Relaxed structures from a DFT study of one Hf atom on free-standing graphene with a 21.8° tilt boundary of pentagons and heptagons

They can include metastable forms and reference structures, such as a clean host or a free molecule. Learned potentials proposed many of the starting structures, and made any amorphous part.

A slab (C96Hf), relaxed in r2SCAN+rVV10:
97
Lattice="13.051 0 0 0 19.346 0 0 0 14" pbc="T T F"
C 9.392 0.001 6.231
C 11.599 0.726 6.156
C 10.229 1.11 6.228
C 10.229 18.237 6.223
C 11.599 18.621 6.153
C 1.523 0 6.258
C 2.925 0 6.278
C 3.754 1.109 6.319
C 0.957 1.397 6.318
C 12.605 1.73 6.278
C 12.605 17.617 6.271
C 0.957 17.949 6.312
C 3.754 18.238 6.315
C 8.002 0 6.355
C 5.1 0.726 6.357
C 7.467 1.383 6.422
C 6.075 1.715 6.435
C 3.262 2.389 6.411
C 9.768 2.377 6.378
C 1.866 2.549 6.429
C 12.123 3.104 6.44
C 12.123 16.242 6.428
C 1.866 16.798 6.419
C 8.359 16.827 6.441
C 3.262 16.957 6.401
C 9.768 16.97 6.367
C 6.075 17.631 6.427
C 7.467 17.963 6.415
C 5.1 18.621 6.354
C 8.359 2.519 6.452
C 5.606 3.091 6.503
C 4.213 3.42 6.506
C 10.734 3.416 6.467
C 1.391 3.875 6.525
C 13.046 4.168 6.54
C 13.046 15.178 6.526
C 1.391 15.472 6.511
C 7.906 15.478 6.539
C 4.214 15.926 6.494
C 10.734 15.93 6.453
C 5.606 16.255 6.491
C 7.906 3.868 6.553
C 6.522 4.163 6.579
C 3.74 4.743 6.604
C 10.265 4.738 6.589
C 2.324 4.946 6.611
C 8.841 4.939 6.617
C 12.585 5.515 6.639
C 11.201 13.54 6.647
C 6.059 13.829 6.647
C 12.585 13.831 6.625
C 2.324 14.4 6.596
C 8.841 14.407 6.601
C 3.74 14.603 6.589
C 10.265 14.608 6.574
C 6.522 15.183 6.565
C 6.059 5.517 6.662
C 4.677 5.811 6.679
C 11.201 5.806 6.661
C 1.847 6.268 6.708
C 8.372 6.262 6.713
C 0.454 6.593 6.717
C 6.977 6.591 6.728
C 10.743 7.155 6.746
C 4.218 12.19 6.746
C 10.743 12.191 6.734
C 0.454 12.753 6.705
C 6.977 12.755 6.715
C 1.847 13.078 6.695
C 8.372 13.084 6.698
C 4.677 13.535 6.665
C 4.218 7.156 6.757
C 2.803 7.3 6.785
C 9.329 7.298 6.779
C 6.503 7.962 6.789
C 13.032 7.962 6.782
C 5.111 8.288 6.791
C 11.636 8.288 6.78
C 0.965 8.954 6.847
C 7.49 8.956 6.844
C 4.555 9.673 6.828
C 11.083 9.673 6.815
C 0.965 10.393 6.844
C 7.49 10.39 6.84
C 8.845 10.779 6.849
C 5.111 11.058 6.785
C 11.636 11.059 6.774
C 6.503 11.384 6.78
C 13.032 11.385 6.774
C 2.803 12.047 6.775
C 9.329 12.049 6.767
C 2.317 8.569 6.864
C 8.845 8.568 6.854
C 3.171 9.673 6.877
C 9.696 9.673 6.863
C 2.317 10.778 6.859
Hf 12.941 19.344 7.847

A slab (C96Hf), relaxed in r2SCAN+rVV10:
97
Lattice="13.051 0 0 0 19.346 0 0 0 14" pbc="T T F"
C 2.887 0.009 5.957
C 3.745 18.23 5.98
C 3.725 1.096 6.304
C 5.075 18.619 6.347
C 1.509 0.005 6.417
C 5.079 0.705 6.43
C 3.259 16.972 6.4
C 0.939 1.399 6.536
C 3.241 2.376 6.528
C 1.832 16.821 6.505
C 6.084 17.617 6.524
C 0.936 17.95 6.493
C 11.611 0.718 6.571
C 10.261 1.102 6.587
C 7.461 1.377 6.642
C 6.072 1.702 6.613
C 12.602 1.711 6.604
C 1.829 2.531 6.571
C 4.217 15.933 6.593
C 5.614 16.252 6.592
C 12.595 17.629 6.609
C 7.457 17.953 6.61
C 10.261 18.235 6.587
C 11.609 18.621 6.576
C 8.022 19.342 6.598
C 9.404 19.341 6.576
C 9.772 2.372 6.667
C 8.359 2.513 6.697
C 5.597 3.065 6.696
C 12.124 3.085 6.692
C 4.194 3.391 6.691
C 10.73 3.408 6.727
C 1.373 3.869 6.709
C 6.526 15.177 6.725
C 1.379 15.475 6.697
C 7.907 15.473 6.739
C 10.733 15.93 6.726
C 12.125 16.258 6.697
C 8.363 16.816 6.674
C 9.773 16.964 6.661
C 7.898 3.857 6.776
C 6.513 4.146 6.79
C 13.038 4.161 6.751
C 3.728 4.725 6.806
C 10.257 4.732 6.817
C 2.311 4.936 6.803
C 8.836 4.932 6.838
C 12.576 5.512 6.846
C 4.677 13.542 6.845
C 6.06 13.828 6.825
C 12.583 13.83 6.849
C 2.317 14.41 6.775
C 8.845 14.4 6.818
C 3.743 14.62 6.751
C 10.263 14.604 6.812
C 13.046 15.184 6.755
C 6.05 5.502 6.87
C 4.665 5.794 6.884
C 11.193 5.803 6.874
C 1.839 6.261 6.904
C 8.364 6.254 6.921
C 0.445 6.588 6.914
C 6.968 6.579 6.934
C 4.216 12.196 6.936
C 10.74 12.188 6.945
C 0.45 12.757 6.911
C 6.976 12.751 6.907
C 1.846 13.087 6.891
C 8.37 13.077 6.899
C 11.2 13.535 6.873
C 4.209 7.145 6.956
C 10.735 7.15 6.95
C 2.796 7.294 6.981
C 9.321 7.291 6.984
C 6.496 7.954 6.989
C 13.023 7.96 6.979
C 5.104 8.28 6.988
C 11.63 8.284 6.982
C 7.484 8.948 7.043
C 0.96 8.954 7.041
C 4.552 9.67 7.021
C 11.077 9.668 7.018
C 0.963 10.392 7.04
C 7.486 10.386 7.037
C 8.839 10.772 7.047
C 5.108 11.058 6.977
C 11.634 11.055 6.98
C 6.501 11.381 6.974
C 13.026 11.384 6.978
C 9.326 12.043 6.97
C 2.802 12.051 6.968
C 2.313 8.567 7.057
C 8.837 8.562 7.056
C 3.167 9.672 7.069
C 9.69 9.667 7.063
C 2.317 10.78 7.052
Hf 2.999 18.635 8.043

A slab (C96Hf), relaxed in r2SCAN+rVV10:
97
Lattice="13.051 0 0 0 19.346 0 0 0 14" pbc="T T F"
C 9.413 -0.001 5.935
C 10.267 1.117 6.074
C 10.267 18.229 6.085
C 11.619 0.72 6.314
C 11.619 18.627 6.319
C 8.062 0 6.439
C 9.784 2.375 6.437
C 9.784 16.97 6.443
C 1.513 0 6.539
C 2.893 0 6.526
C 5.098 0.722 6.537
C 3.752 1.107 6.539
C 7.479 1.394 6.5
C 12.623 1.72 6.511
C 8.369 2.527 6.52
C 8.369 16.819 6.526
C 12.623 17.627 6.517
C 7.48 17.952 6.504
C 3.752 18.239 6.542
C 5.098 18.625 6.54
C 0.95 1.387 6.566
C 6.092 1.712 6.568
C 3.263 2.379 6.611
C 1.852 2.523 6.629
C 5.614 3.087 6.647
C 12.146 3.079 6.595
C 10.74 3.396 6.61
C 10.739 15.95 6.617
C 12.146 16.268 6.602
C 1.852 16.824 6.635
C 3.263 16.967 6.616
C 6.093 17.635 6.573
C 0.95 17.959 6.569
C 4.22 3.413 6.673
C 1.392 3.866 6.702
C 7.914 3.869 6.667
C 0.006 4.156 6.707
C 6.528 4.162 6.71
C 10.27 4.724 6.748
C 0.005 15.191 6.714
C 6.528 15.185 6.717
C 1.391 15.481 6.709
C 7.914 15.478 6.674
C 4.22 15.934 6.68
C 5.614 16.259 6.653
C 3.746 4.738 6.759
C 2.327 4.938 6.772
C 8.852 4.934 6.754
C 6.065 5.514 6.799
C 12.59 5.509 6.8
C 4.681 5.809 6.819
C 11.205 5.797 6.824
C 4.681 13.538 6.825
C 11.205 13.549 6.83
C 6.065 13.832 6.806
C 12.59 13.837 6.807
C 2.327 14.409 6.779
C 8.852 14.413 6.761
C 3.746 14.609 6.767
C 10.27 14.622 6.755
C 1.852 6.261 6.853
C 8.378 6.26 6.854
C 0.456 6.585 6.866
C 6.984 6.589 6.863
C 10.747 7.147 6.899
C 4.221 7.155 6.888
C 2.806 7.296 6.914
C 9.333 7.293 6.925
C 6.509 7.962 6.922
C 13.032 7.96 6.924
C 5.113 8.289 6.92
C 11.639 8.284 6.929
C 5.113 11.057 6.923
C 11.639 11.062 6.932
C 6.509 11.384 6.925
C 13.032 11.387 6.928
C 2.806 12.051 6.919
C 9.333 12.054 6.93
C 4.221 12.191 6.893
C 10.746 12.2 6.904
C 0.455 12.762 6.871
C 6.984 12.758 6.869
C 1.852 13.085 6.859
C 8.378 13.086 6.86
C 2.319 8.568 6.981
C 8.847 8.565 6.995
C 0.967 8.952 6.974
C 7.496 8.951 6.981
C 3.171 9.673 6.992
C 4.559 9.673 6.953
C 9.699 9.673 7.008
C 11.084 9.673 6.964
C 0.967 10.394 6.975
C 7.496 10.395 6.982
C 2.319 10.779 6.983
C 8.847 10.781 6.998
Hf 10.072 0.015 8.064

A slab (C96Hf), relaxed in r2SCAN+rVV10:
97
Lattice="13.051 0 0 0 19.346 0 0 0 14" pbc="T T F"
C 9.393 0 6.236
C 11.6 0.724 6.154
C 10.23 1.108 6.228
C 10.23 18.237 6.228
C 11.6 18.621 6.155
C 1.525 0 6.262
C 2.926 0 6.298
C 3.755 1.107 6.335
C 0.958 1.395 6.309
C 12.606 1.727 6.266
C 12.606 17.618 6.267
C 0.958 17.95 6.309
C 3.755 18.238 6.335
C 8.003 0 6.353
C 5.101 0.725 6.369
C 7.468 1.382 6.41
C 6.076 1.714 6.426
C 3.262 2.388 6.401
C 9.769 2.376 6.359
C 1.867 2.547 6.409
C 8.36 2.518 6.427
C 12.124 3.103 6.408
C 10.735 3.415 6.429
C 10.735 15.93 6.431
C 12.124 16.243 6.409
C 1.867 16.798 6.41
C 8.36 16.827 6.428
C 3.262 16.958 6.402
C 9.769 16.97 6.36
C 6.076 17.631 6.426
C 7.468 17.963 6.41
C 5.101 18.62 6.369
C 5.607 3.09 6.474
C 4.215 3.419 6.474
C 1.392 3.874 6.479
C 7.907 3.867 6.505
C 6.523 4.162 6.526
C 13.047 4.168 6.487
C 3.74 4.743 6.542
C 10.266 4.738 6.525
C 2.325 4.946 6.544
C 8.842 4.938 6.548
C 2.325 14.4 6.546
C 8.842 14.407 6.55
C 3.74 14.602 6.543
C 10.266 14.607 6.527
C 6.523 15.183 6.528
C 13.047 15.178 6.488
C 1.392 15.472 6.48
C 7.907 15.478 6.506
C 4.215 15.926 6.475
C 5.607 16.255 6.475
C 6.06 5.517 6.584
C 12.585 5.515 6.561
C 4.678 5.812 6.596
C 11.202 5.807 6.577
C 1.847 6.268 6.613
C 8.372 6.263 6.617
C 0.454 6.594 6.619
C 6.978 6.592 6.629
C 10.744 7.156 6.639
C 10.744 12.189 6.64
C 0.454 12.752 6.62
C 6.978 12.753 6.631
C 1.847 13.077 6.615
C 8.372 13.083 6.618
C 4.678 13.534 6.597
C 11.202 13.538 6.579
C 6.06 13.828 6.586
C 12.585 13.83 6.563
C 4.219 7.157 6.65
C 2.804 7.3 6.67
C 9.33 7.298 6.663
C 6.504 7.963 6.673
C 13.032 7.962 6.666
C 5.112 8.289 6.676
C 11.636 8.288 6.665
C 2.318 8.569 6.728
C 8.845 8.568 6.72
C 0.966 8.954 6.715
C 7.491 8.956 6.713
C 3.171 9.673 6.74
C 4.556 9.673 6.704
C 9.697 9.673 6.727
C 11.083 9.673 6.693
C 0.966 10.391 6.716
C 7.491 10.389 6.714
C 2.318 10.776 6.729
C 8.845 10.777 6.72
C 5.112 11.057 6.676
C 11.636 11.057 6.666
C 6.504 11.383 6.674
C 13.032 11.384 6.667
C 2.804 12.045 6.671
C 9.33 12.047 6.664
C 4.219 12.189 6.652
Hf 12.942 0 7.845

A slab (C96), relaxed in r2SCAN+rVV10:
96
Lattice="13.051 0 0 0 19.346 0 0 0 14" pbc="T T F"
C 1.502 0 6.935
C 2.889 0.001 6.919
C 8.028 0 6.936
C 9.415 0.001 6.92
C 5.094 0.718 6.939
C 11.62 0.718 6.938
C 3.74 1.105 6.94
C 10.266 1.105 6.94
C 6.524 15.187 6.946
C 13.049 15.187 6.946
C 1.382 15.48 6.941
C 7.907 15.48 6.941
C 4.212 15.935 6.931
C 10.738 15.935 6.931
C 5.606 16.263 6.931
C 12.132 16.263 6.931
C 1.841 16.828 6.927
C 8.367 16.828 6.927
C 3.255 16.971 6.917
C 9.781 16.971 6.917
C 6.08 17.636 6.926
C 12.606 17.636 6.926
C 0.948 17.961 6.929
C 7.474 17.961 6.93
C 3.74 18.242 6.907
C 10.266 18.242 6.907
C 5.094 18.628 6.918
C 11.62 18.628 6.918
C 0.948 1.385 6.966
C 7.474 1.385 6.966
C 6.08 1.711 6.971
C 12.606 1.711 6.97
C 3.255 2.375 6.98
C 9.781 2.375 6.98
C 1.841 2.518 6.99
C 8.367 2.518 6.99
C 5.606 3.083 7.004
C 12.132 3.083 7.004
C 4.212 3.411 7.011
C 10.738 3.411 7.011
C 1.382 3.866 7.023
C 7.907 3.866 7.024
C 6.524 4.159 7.03
C 13.049 4.159 7.03
C 3.74 4.736 7.042
C 10.265 4.736 7.042
C 2.317 4.937 7.046
C 8.843 4.937 7.047
C 5.109 11.058 7.034
C 11.635 11.058 7.034
C 6.503 11.384 7.03
C 13.028 11.384 7.03
C 2.802 12.048 7.02
C 9.328 12.048 7.02
C 4.216 12.191 7.01
C 10.742 12.191 7.01
C 0.451 12.756 6.997
C 6.977 12.756 6.997
C 1.845 13.084 6.99
C 8.371 13.084 6.99
C 4.676 13.539 6.977
C 11.201 13.539 6.977
C 6.059 13.832 6.971
C 12.585 13.832 6.971
C 2.317 14.409 6.958
C 8.843 14.409 6.958
C 3.74 14.61 6.954
C 10.265 14.61 6.954
C 6.059 5.514 7.054
C 12.585 5.514 7.054
C 4.676 5.807 7.059
C 11.201 5.807 7.059
C 1.845 6.262 7.069
C 8.371 6.262 7.07
C 0.451 6.59 7.069
C 6.977 6.59 7.069
C 4.216 7.155 7.073
C 10.742 7.155 7.073
C 2.802 7.298 7.083
C 9.328 7.298 7.083
C 6.503 7.963 7.075
C 13.028 7.963 7.074
C 5.109 8.288 7.071
C 11.635 8.288 7.071
C 2.317 8.569 7.093
C 8.842 8.569 7.093
C 0.963 8.956 7.082
C 7.489 8.956 7.082
C 3.168 9.674 7.08
C 4.555 9.673 7.065
C 9.694 9.674 7.081
C 11.081 9.673 7.065
C 0.963 10.391 7.062
C 7.489 10.391 7.062
C 2.317 10.778 7.06
C 8.842 10.778 7.06
